Relaxed point defects in SZr2O2Se (P4/nmm)

Each is one defect in a periodic cell, named by the atoms that it adds and removes. Nearby atoms may have rearranged, and its site needn't be the most stable one. Unless it was free, the lattice is the bulk crystal's, which may come from another functional.

One interstitial H atom (HO64S32Se32Zr64, charge +1), loosely relaxed in r2SCAN+rVV10:
193
Lattice="7.2533 7.2533 0 -7.2533 7.2533 0 0 0 26.0812" pbc="T T T"
S -2.719 4.53 0.819
S 0.906 4.524 0.812
S 4.531 4.529 0.819
S -6.347 8.155 0.809
S -2.72 8.157 0.815
S 0.906 8.16 0.814
S 4.532 8.158 0.815
S 0.906 11.79 0.81
Zr -0.905 2.717 1.928
Zr -4.535 6.346 1.927
Zr -0.905 6.345 1.929
Zr 2.718 6.345 1.93
Zr 6.347 6.346 1.927
Zr -4.535 9.97 1.928
Zr -0.906 9.972 1.929
Zr 2.718 9.972 1.929
O 0.906 2.717 3.155
O -4.534 4.533 3.156
O -0.906 4.531 3.158
O 2.719 4.531 3.157
O -6.347 6.346 3.155
O -2.72 6.346 3.155
O 0.906 6.345 3.156
O 4.533 6.346 3.155
O -4.534 8.158 3.156
O -0.906 8.159 3.158
O 2.719 8.159 3.158
O 6.347 8.158 3.157
O -2.721 9.972 3.156
O 0.906 9.974 3.156
O 4.533 9.972 3.156
O -0.907 11.787 3.156
Zr 0.906 0.905 4.396
Zr -2.72 4.532 4.395
Zr 0.907 4.531 4.396
Zr 4.533 4.532 4.395
Zr -2.72 8.159 4.395
Zr 0.906 8.159 4.396
Zr 4.533 8.159 4.395
Zr 0.906 11.787 4.395
S -0.906 2.719 5.53
S 2.72 2.719 5.531
S -4.533 6.347 5.53
S -0.906 6.346 5.53
S 2.72 6.346 5.53
S 6.347 6.347 5.531
S -0.906 9.974 5.53
S 2.72 9.974 5.53
Se 0.908 0.908 7.226
Se -2.719 4.534 7.225
Se 0.907 4.533 7.225
Se 4.534 4.534 7.225
Se -2.719 8.16 7.225
Se 0.908 8.161 7.226
Se 4.533 8.16 7.224
Se 0.907 11.787 7.225
Zr -0.907 2.72 8.43
Zr 2.72 2.72 8.431
Zr -4.533 6.347 8.43
Zr -0.906 6.347 8.431
Zr 2.72 6.347 8.431
Zr 6.347 6.347 8.431
Zr -0.907 9.974 8.43
Zr 2.72 9.974 8.431
O -0.907 0.907 9.676
O -2.72 2.72 9.673
O 0.907 2.72 9.674
O -4.533 4.534 9.675
O -0.907 4.533 9.675
O 2.72 4.533 9.676
O -6.347 6.347 9.673
O -2.72 6.347 9.673
O 0.907 6.347 9.673
O 4.533 6.347 9.673
O -4.533 8.16 9.676
O -0.906 8.16 9.675
O 2.72 8.16 9.675
O -2.72 9.974 9.673
O 0.907 9.974 9.673
O -0.907 11.787 9.675
Zr 0.906 0.907 10.908
Zr -2.72 4.534 10.908
Zr 0.906 4.534 10.909
Zr 4.533 4.534 10.909
Zr -2.719 8.16 10.909
Zr 0.906 8.16 10.91
Zr 4.532 8.16 10.909
Zr 0.906 11.786 10.909
Se -0.908 2.72 12.152
Se 2.72 2.72 12.15
Se -4.533 6.347 12.152
Se -0.907 6.347 12.151
Se 2.719 6.347 12.152
Se 6.345 6.347 12.15
Se -0.906 9.974 12.152
Se 2.718 9.974 12.151
Se 0.907 0.907 13.915
Se -2.72 4.534 13.917
Se 0.907 4.535 13.917
Se 4.533 4.535 13.917
Se -2.717 8.162 13.917
Se 0.907 8.162 13.921
Se 4.53 8.161 13.917
Se 0.907 11.788 13.917
Zr -0.911 2.724 15.14
Zr 2.724 2.724 15.14
Zr -4.528 6.345 15.139
Zr -0.904 6.349 15.15
Zr 6.341 6.346 15.139
Zr 2.717 6.349 15.151
Zr -0.905 9.976 15.151
Zr 2.718 9.975 15.151
O -2.721 2.722 16.397
O 0.906 2.722 16.387
O -4.533 4.537 16.398
O -0.906 4.533 16.398
O 2.719 4.533 16.398
O -6.346 6.347 16.388
O -2.716 6.349 16.394
O 0.906 6.348 16.398
O 4.53 6.349 16.395
O -4.529 8.162 16.389
O -0.904 8.163 16.401
O 2.717 8.163 16.402
O 6.342 8.161 16.389
O -2.719 9.976 16.397
O 0.907 9.979 16.4
O -0.907 11.791 16.398
Zr 0.907 0.908 17.575
Zr -2.719 4.536 17.624
Zr 0.906 4.536 17.631
Zr 4.531 4.536 17.625
Zr -2.713 8.163 17.632
Zr 0.906 8.163 17.636
Zr 4.526 8.163 17.632
Zr 0.906 11.791 17.63
Se -0.916 2.726 18.845
Se -4.508 6.349 18.845
Se 6.321 6.349 18.844
Se -4.524 9.979 18.845
Se -0.903 6.345 18.853
Se 2.715 6.346 18.853
Se -0.904 9.98 18.855
Se 2.715 9.98 18.855
S 0.907 0.974 20.415
S 0.905 11.819 20.546
S -2.711 4.528 20.562
S 0.907 4.517 20.553
S 4.524 4.529 20.562
H -6.347 6.854 20.602
S -2.708 8.159 20.559
S 0.906 8.162 20.553
S 4.52 8.161 20.559
Zr -0.952 2.734 21.722
Zr -4.442 6.307 21.746
Zr -0.889 6.343 21.691
Zr 2.7 6.344 21.691
Zr 6.253 6.307 21.746
Zr -4.49 9.987 21.721
Zr -0.906 9.965 21.698
Zr 2.716 9.965 21.698
O 0.904 2.687 22.886
O -4.52 4.53 22.94
O -0.907 4.522 22.938
O 2.716 4.521 22.937
O -2.692 6.335 22.947
O 0.905 6.338 22.929
O 4.502 6.332 22.947
O -6.348 6.364 22.876
O -4.523 8.148 22.904
O 6.333 8.145 22.904
O -0.901 8.159 22.933
O 2.712 8.158 22.933
O -2.713 9.971 22.939
O 0.906 9.984 22.921
O 4.523 9.97 22.938
O -0.921 11.782 22.939
Zr -2.711 4.522 24.202
Zr 0.905 4.521 24.169
Zr 4.522 4.522 24.202
Zr -6.348 8.148 24.156
Zr -2.708 8.158 24.184
Zr 0.905 8.158 24.172
Zr 4.519 8.158 24.185
Zr 0.905 11.793 24.166
S -0.902 2.708 25.265
S -4.535 6.346 25.262
S -0.903 6.341 25.277
S 2.714 6.342 25.277
S 6.346 6.347 25.262
S -4.539 9.961 25.265
S -0.905 9.974 25.274
S 2.715 9.974 25.275

One interstitial H atom (HO64S32Se32Zr64, charge -1), loosely relaxed in r2SCAN+rVV10:
193
Lattice="7.2533 7.2533 0 -7.2533 7.2533 0 0 0 26.0812" pbc="T T T"
S -2.725 4.483 0.807
S 0.928 4.521 0.812
S 4.531 4.829 0.789
S -2.725 7.864 0.789
S -6.326 8.174 0.812
S 0.878 8.171 0.811
S 4.531 8.211 0.806
S 0.878 11.773 0.811
H -2.723 9.975 1.028
Zr -0.894 2.72 1.923
Zr -4.533 6.317 1.908
Zr -0.916 6.316 1.908
Zr 2.723 6.378 1.908
Zr 6.34 6.378 1.908
Zr -4.405 9.974 1.864
Zr -1.039 9.971 1.866
Zr 2.702 9.972 1.923
O -0.905 0.918 3.163
O 0.911 2.722 3.172
O -0.908 4.523 3.163
O 2.735 4.54 3.157
O -2.726 6.32 3.174
O 0.904 6.346 3.162
O 4.533 6.374 3.174
O -4.521 8.157 3.157
O -0.927 8.153 3.157
O 2.715 8.17 3.164
O -2.723 9.973 3.207
O 0.895 9.972 3.171
O 4.53 9.973 3.164
O -0.926 11.791 3.155
O 2.713 11.775 3.162
O 0.904 13.6 3.164
Zr 0.919 0.919 4.369
Zr -2.724 4.525 4.397
Zr 0.919 4.524 4.368
Zr 4.532 4.555 4.393
Zr -2.724 8.139 4.393
Zr 0.889 8.169 4.368
Zr 4.532 8.169 4.397
Zr 0.889 11.776 4.368
S -0.91 2.721 5.544
S 2.723 2.722 5.544
S -4.537 6.34 5.539
S -0.91 6.34 5.539
S 2.718 6.355 5.539
S 6.345 6.354 5.539
S -0.914 9.973 5.544
S 2.718 9.973 5.544
Se 0.907 0.908 7.226
Se -2.72 4.535 7.234
Se 0.906 4.535 7.225
Se 4.532 4.538 7.231
Se -2.722 8.158 7.232
Se 0.902 8.161 7.226
Se 4.532 8.162 7.234
Se 0.904 11.788 7.225
Zr -0.907 2.721 8.422
Zr 2.718 2.721 8.42
Zr -4.537 6.347 8.421
Zr -0.908 6.347 8.421
Zr 2.717 6.348 8.421
Zr 6.346 6.348 8.421
Zr -0.909 9.974 8.42
Zr 2.717 9.974 8.422
O -0.908 0.907 9.679
O 0.905 2.721 9.675
O -0.909 4.534 9.679
O 2.718 4.534 9.679
O -2.723 6.346 9.676
O 0.904 6.347 9.675
O 4.531 6.348 9.676
O -4.536 8.16 9.679
O -0.909 8.16 9.679
O 2.717 8.161 9.679
O -2.722 9.974 9.675
O 0.904 9.974 9.675
O 4.531 9.974 9.676
O -0.909 11.788 9.679
O 2.717 11.786 9.679
O 0.904 13.6 9.675
Zr 0.905 0.907 10.906
Zr -2.723 4.533 10.906
Zr 0.905 4.534 10.906
Zr 4.531 4.534 10.905
Zr -2.723 8.16 10.905
Zr 0.904 8.16 10.906
Zr 4.53 8.161 10.906
Zr 0.903 11.787 10.906
Se -0.909 2.719 12.154
Se 2.717 2.721 12.154
Se -4.537 6.346 12.154
Se -0.91 6.347 12.153
Se 2.717 6.346 12.154
Se 6.343 6.348 12.154
Se -0.909 9.972 12.154
Se 2.715 9.974 12.154
Se 0.905 0.907 13.925
Se -2.722 4.533 13.925
Se 0.905 4.534 13.925
Se 4.532 4.534 13.925
Se -2.722 8.16 13.925
Se 0.905 8.16 13.925
Se 4.531 8.161 13.926
Se 0.904 11.787 13.926
Zr -0.909 2.72 15.161
Zr 2.717 2.72 15.161
Zr -4.536 6.346 15.162
Zr -0.91 6.346 15.161
Zr 2.717 6.346 15.162
Zr 6.344 6.346 15.162
Zr -0.91 9.973 15.161
Zr 2.717 9.973 15.161
O 0.904 2.72 16.401
O -0.91 4.532 16.403
O 2.717 4.533 16.404
O -2.724 6.345 16.401
O 0.903 6.346 16.4
O 4.53 6.346 16.401
O -4.537 8.159 16.404
O -0.911 8.159 16.403
O 2.716 8.16 16.403
O 6.344 8.16 16.403
O -2.724 9.972 16.4
O 0.902 9.972 16.401
O 4.53 9.972 16.4
O -0.911 11.786 16.404
O 2.716 11.785 16.403
O 0.903 13.599 16.401
Zr 0.903 0.906 17.646
Zr -2.724 4.532 17.646
Zr 0.904 4.532 17.646
Zr 4.53 4.532 17.646
Zr -2.724 8.159 17.646
Zr 0.902 8.159 17.646
Zr 4.53 8.16 17.646
Zr 0.902 11.785 17.646
Se -0.91 2.72 18.848
Se -4.538 6.345 18.848
Se -0.912 6.345 18.849
Se 2.716 6.347 18.848
Se 6.342 6.347 18.85
Se 2.714 9.972 18.849
Se 2.717 2.719 18.851
Se -0.914 9.972 18.85
S 0.906 0.908 20.54
S -2.725 4.529 20.54
S 0.906 4.532 20.54
S 4.531 4.536 20.544
S -2.725 8.156 20.543
S 0.9 8.159 20.539
S 4.53 8.163 20.54
S 0.9 11.784 20.539
Zr -0.903 2.72 21.689
Zr -4.541 6.341 21.687
Zr -0.91 6.34 21.687
Zr 2.715 6.352 21.687
Zr 6.346 6.352 21.687
Zr -4.53 9.974 21.696
Zr -0.918 9.971 21.696
Zr 2.708 9.971 21.689
O -0.905 0.914 22.912
O 0.916 2.721 22.915
O -0.908 4.527 22.913
O 2.723 4.54 22.921
O -2.726 6.331 22.913
O 0.902 6.345 22.9
O 4.531 6.361 22.912
O -4.533 8.154 22.92
O -0.918 8.151 22.921
O 2.712 8.165 22.913
O -2.724 9.972 22.916
O 0.889 9.97 22.915
O 4.529 9.972 22.915
O -0.916 11.791 22.92
O 2.71 11.778 22.911
O 0.902 13.599 22.902
Zr -2.726 4.521 24.16
Zr 0.91 4.535 24.167
Zr 4.531 4.561 24.161
Zr -2.724 8.131 24.162
Zr -6.343 8.16 24.167
Zr 0.895 8.156 24.166
Zr 4.53 8.171 24.16
Zr 0.895 11.786 24.166
S -4.569 6.304 25.245
S -0.88 6.304 25.245
S 2.686 6.388 25.244
S 6.375 6.389 25.245
S -0.887 2.721 25.256
S -4.47 9.975 25.269
S -0.976 9.973 25.269
S 2.691 9.972 25.255

One interstitial H atom (HO64S32Se32Zr64, atomic moments summing to 0.5 μB), loosely relaxed in r2SCAN+rVV10:
193
Lattice="7.2533 7.2533 0 -7.2533 7.2533 0 0 0 26.0812" pbc="T T T"
S -2.719 4.529 0.822
S 0.905 4.524 0.815
S -6.347 8.155 0.814
S -2.721 8.157 0.818
S 0.906 8.158 0.817
S 4.533 8.156 0.818
S -2.723 11.782 0.822
S 0.906 11.788 0.815
Zr -0.906 2.716 1.921
Zr 2.718 2.717 1.921
Zr -4.535 6.345 1.92
Zr -0.906 6.345 1.921
Zr 2.718 6.344 1.922
Zr -0.906 9.971 1.922
Zr 2.719 9.971 1.921
Zr -0.906 13.599 1.92
O 0.906 2.717 3.158
O -0.906 4.531 3.16
O 2.718 4.53 3.161
O -2.72 6.345 3.158
O 0.906 6.345 3.158
O 4.533 6.345 3.158
O -4.534 8.158 3.16
O -0.907 8.158 3.161
O 2.719 8.158 3.161
O 6.346 8.158 3.16
O -2.721 9.971 3.159
O 0.906 9.972 3.158
O 4.533 9.971 3.159
O -0.907 11.786 3.16
O 2.719 11.785 3.16
O 0.906 13.599 3.159
Zr 0.906 0.905 4.393
Zr -2.72 4.532 4.391
Zr 0.906 4.531 4.392
Zr 4.533 4.532 4.391
Zr -2.72 8.158 4.391
Zr 0.906 8.159 4.392
Zr 4.533 8.158 4.391
Zr 0.906 11.786 4.392
S -0.907 2.719 5.533
S 2.72 2.719 5.534
S -4.534 6.346 5.533
S -0.906 6.346 5.533
S 2.719 6.346 5.532
S 6.347 6.346 5.533
S -0.907 9.973 5.532
S 2.72 9.973 5.533
Se 0.908 0.908 7.224
Se -2.719 4.534 7.224
Se 0.907 4.534 7.225
Se 4.534 4.535 7.224
Se -2.72 8.161 7.225
Se 0.908 8.161 7.223
Se 4.533 8.161 7.225
Se 0.908 11.788 7.224
Zr -0.906 2.72 8.43
Zr 2.721 2.721 8.431
Zr -4.533 6.348 8.43
Zr -0.906 6.348 8.43
Zr 2.72 6.348 8.43
Zr 6.347 6.348 8.431
Zr -0.906 9.974 8.43
Zr 2.72 9.974 8.43
O -0.907 0.907 9.676
O -2.72 2.721 9.673
O 0.907 2.721 9.673
O -4.533 4.534 9.676
O -0.907 4.534 9.675
O 2.72 4.534 9.675
O -6.346 6.348 9.673
O -2.72 6.347 9.673
O 0.907 6.348 9.673
O 4.533 6.347 9.673
O -4.533 8.161 9.676
O -0.906 8.161 9.675
O 2.72 8.161 9.675
O -2.72 9.974 9.673
O 0.907 9.974 9.673
O -0.907 11.788 9.675
Zr 0.906 0.907 10.911
Zr -2.72 4.534 10.911
Zr 0.906 4.535 10.911
Zr 4.533 4.534 10.91
Zr -2.719 8.161 10.911
Zr 0.906 8.161 10.911
Zr 4.532 8.161 10.911
Zr 0.906 11.787 10.911
Se -0.906 2.722 12.152
Se 2.72 2.721 12.151
Se -4.533 6.346 12.153
Se -0.907 6.347 12.152
Se 2.719 6.347 12.152
Se 6.344 6.347 12.152
Se -0.905 9.975 12.152
Se 2.717 9.975 12.151
Se 0.909 0.908 13.918
Se -2.721 4.535 13.918
Se 0.908 4.536 13.919
Se 4.534 4.535 13.918
Se -2.716 8.165 13.918
Se 0.909 8.164 13.922
Se 4.53 8.163 13.919
Se 0.908 11.788 13.92
Zr -0.911 2.725 15.147
Zr 2.726 2.725 15.147
Zr -4.527 6.347 15.149
Zr 6.343 6.347 15.148
Zr 2.721 6.35 15.158
Zr -0.906 6.35 15.157
Zr -0.905 9.977 15.158
Zr 2.72 9.976 15.158
O -0.909 0.909 16.39
O -2.721 2.723 16.394
O 0.907 2.725 16.386
O -4.533 4.538 16.399
O -0.907 4.535 16.397
O 2.721 4.535 16.398
O -6.345 6.35 16.39
O 0.907 6.349 16.396
O 4.533 6.35 16.394
O -2.718 6.351 16.393
O -4.53 8.164 16.391
O -0.905 8.164 16.4
O 2.719 8.163 16.401
O -2.718 9.977 16.395
O 0.908 9.978 16.398
O -0.905 11.792 16.399
Zr 0.907 0.914 17.593
Zr -2.72 4.537 17.637
Zr 0.907 4.538 17.638
Zr 4.534 4.536 17.638
Zr -2.714 8.165 17.645
Zr 0.907 8.163 17.643
Zr 4.529 8.164 17.644
Zr 0.907 11.79 17.641
Se -0.916 2.728 18.841
Se 2.726 2.727 18.843
Se -0.903 6.347 18.847
Se 2.714 6.349 18.849
Se -4.521 6.351 18.847
Se 6.333 6.353 18.847
Se -0.9 9.977 18.852
Se 2.715 9.979 18.851
S 0.905 0.99 20.435
S 0.904 4.524 20.545
S 0.906 8.158 20.546
S 0.907 11.802 20.542
S -2.715 4.53 20.553
S 4.525 4.529 20.553
H -6.347 6.873 20.625
S -2.71 8.159 20.551
S 4.522 8.157 20.551
Zr -0.944 2.732 21.706
Zr -4.458 6.307 21.734
Zr -0.89 6.343 21.68
Zr 2.698 6.34 21.68
Zr 6.268 6.303 21.734
Zr -4.503 9.986 21.705
Zr -0.901 9.963 21.686
Zr 2.713 9.962 21.686
O 0.902 2.69 22.891
O -4.523 4.528 22.937
O -0.908 4.522 22.93
O 2.713 4.52 22.932
O -2.697 6.335 22.938
O 0.903 6.337 22.925
O 4.506 6.329 22.938
O -6.348 6.357 22.883
O -4.528 8.147 22.905
O 6.335 8.143 22.904
O -0.901 8.157 22.927
O 2.712 8.155 22.926
O -2.716 9.969 22.932
O 0.907 9.979 22.92
O 4.524 9.968 22.933
O -0.918 11.779 22.938
Zr -2.712 4.521 24.199
Zr 0.903 4.519 24.169
Zr -6.35 8.149 24.162
Zr -2.711 8.158 24.183
Zr 0.905 8.156 24.171
Zr 4.52 8.154 24.182
Zr -2.732 11.773 24.199
Zr 0.907 11.787 24.173
S -0.906 2.709 25.266
S -4.535 6.345 25.264
S -0.904 6.341 25.276
S 2.714 6.34 25.276
S -4.539 9.962 25.266
S -0.905 9.97 25.275
S 2.717 9.97 25.275
S -0.907 13.596 25.265
